Relaxed surfaces of BeS (F-43m)

Miller indices refer to the conventional cell with roughly a = 4.8 Å. A slab's termination, or an adsorbate's site, needn't be the most stable one. Unless it was free, the lattice is the bulk crystal's, which may come from another functional.

A (110) slab (9 Be and 9 S atoms), relaxed in r2SCAN+rVV10:
18
Lattice="3.4355 0 0 0 4.8585 0 0 0 27.3418" pbc="T T F"
S 1.718 1.223 6.705
Be 0 0.274 7.172
Be 1.718 2.382 8.45
S 0 3.599 8.517
S 1.718 1.184 10.224
Be 0 4.821 10.252
Be 1.718 2.388 11.948
S 0 3.603 11.957
S 1.718 1.176 13.671
Be 0 4.821 13.671
Be 1.718 2.388 15.394
S 0 3.603 15.385
S 1.718 1.184 17.118
Be 0 4.821 17.09
S 0 3.599 18.825
Be 1.718 2.382 18.891
Be 0 0.274 20.17
S 1.718 1.223 20.637
